Relaxed structures: I-42m Cu2CdSiTe4(110) on Aea2 Si2CN4(100)

2 cells of Cu2CdSiTe4(110) on 3 of Si2CN4(100), with [1-11] along [011]; the film is strained by +1.4% and −2.2% in the plane and +0.1% along its normal. The learned potential PET-MAD placed the film on the substrate, for up to three pairs of terminations. DFT then relaxed up to 6 Å on each side of the interface, with the rest of the substrate held and the rest of the film rigid, and the same atoms of each slab alone.

The strained slab of I-42m Cu2CdSiTe4(110) alone (12 Cd, 24 Cu, 12 Si and 48 Te atoms), relaxed in r2SCAN+rVV10:
96
Lattice="-2.4176 6.9684 0 -12.0878 -6.9684 0 0 0 40.32" pbc="T T F"
Te -2.485 6.636 7.105
Te -7.375 -0.767 7.291
Cu -2.19 4.399 7.936
Te -8.55 2.698 9.045
Te -10.975 -0.254 9.136
Te -3.716 -0.283 9.066
Si -1.217 0.149 9.216
Cu -7.618 -2.235 9.267
Si -8.466 0.121 9.285
Te -1.332 2.725 9.461
Cd -11.033 -2.875 9.863
Cd -6.33 4.09 9.907
Te -2.384 6.277 11.295
Cu -7.058 -3.336 11.357
Te -7.165 -0.689 11.362
Cu -12.033 0.118 11.419
Cu -4.707 0.08 11.384
Cu -2.441 3.744 11.525
Te -9.513 -4.26 11.724
Te -4.757 2.693 11.71
Si -10.882 -3.288 13.661
Te -11.073 -0.754 13.66
Te -3.82 -0.754 13.66
Cd -8.445 0.202 13.657
Cd -1.193 0.202 13.657
Te -8.482 3.009 13.659
Te -1.229 3.009 13.659
Si -6.046 3.681 13.661
Te -9.605 -4.226 15.648
Te -4.77 2.743 15.648
Cu -7.24 -3.293 15.832
Cu -12.081 0.19 15.818
Cu -4.828 0.19 15.818
Cu -2.405 3.676 15.832
Te -7.194 -0.74 16.002
Te -2.358 6.229 16.002
Cd -10.863 -3.282 17.987
Te -10.899 -0.475 17.989
Te -3.647 -0.475 17.989
Si -8.464 0.197 17.991
Si -1.211 0.197 17.991
Te -8.655 2.73 17.99
Te -1.403 2.73 17.99
Cd -6.028 3.686 17.987
Te -7.188 -0.741 19.977
Te -2.353 6.227 19.977
Cu -7.246 -3.294 20.148
Cu -2.411 3.674 20.148
Cu -12.076 0.191 20.161
Cu -4.823 0.191 20.161
Te -9.611 -4.224 20.332
Te -4.776 2.745 20.332
Si -10.882 -3.288 22.321
Te -11.073 -0.754 22.32
Te -3.82 -0.754 22.32
Cd -8.445 0.202 22.317
Cd -1.193 0.202 22.317
Te -8.482 3.009 22.319
Te -1.229 3.009 22.319
Si -6.046 3.681 22.321
Te -9.605 -4.226 24.307
Te -4.77 2.743 24.307
Cu -7.24 -3.293 24.491
Cu -12.081 0.19 24.477
Cu -4.828 0.19 24.477
Cu -2.405 3.676 24.491
Te -7.194 -0.74 24.661
Te -2.358 6.229 24.661
Cd -10.863 -3.282 26.646
Te -10.899 -0.475 26.648
Te -3.647 -0.475 26.648
Te -8.655 2.73 26.65
Te -1.403 2.73 26.65
Cd -6.028 3.686 26.646
Si -8.464 0.197 26.651
Si -1.211 0.197 26.651
Te -7.158 -0.788 28.591
Te -2.322 6.18 28.591
Cu -12.11 0.292 28.768
Cu -4.858 0.292 28.768
Cu -7.144 -3.426 28.944
Cu -2.309 3.542 28.944
Te -9.628 -4.141 29.027
Te -4.793 2.827 29.027
Cd -8.664 0.678 30.386
Cd -1.411 0.678 30.386
Te -11.021 -0.73 30.854
Te -3.768 -0.73 30.854
Si -10.884 -3.301 31.113
Si -6.049 3.667 31.113
Te -8.543 3.25 31.277
Te -1.29 3.25 31.277
Cu -11.854 0.963 32.388
Cu -4.601 0.963 32.388
Te -9.713 -3.763 33.223
Te -4.878 3.206 33.223
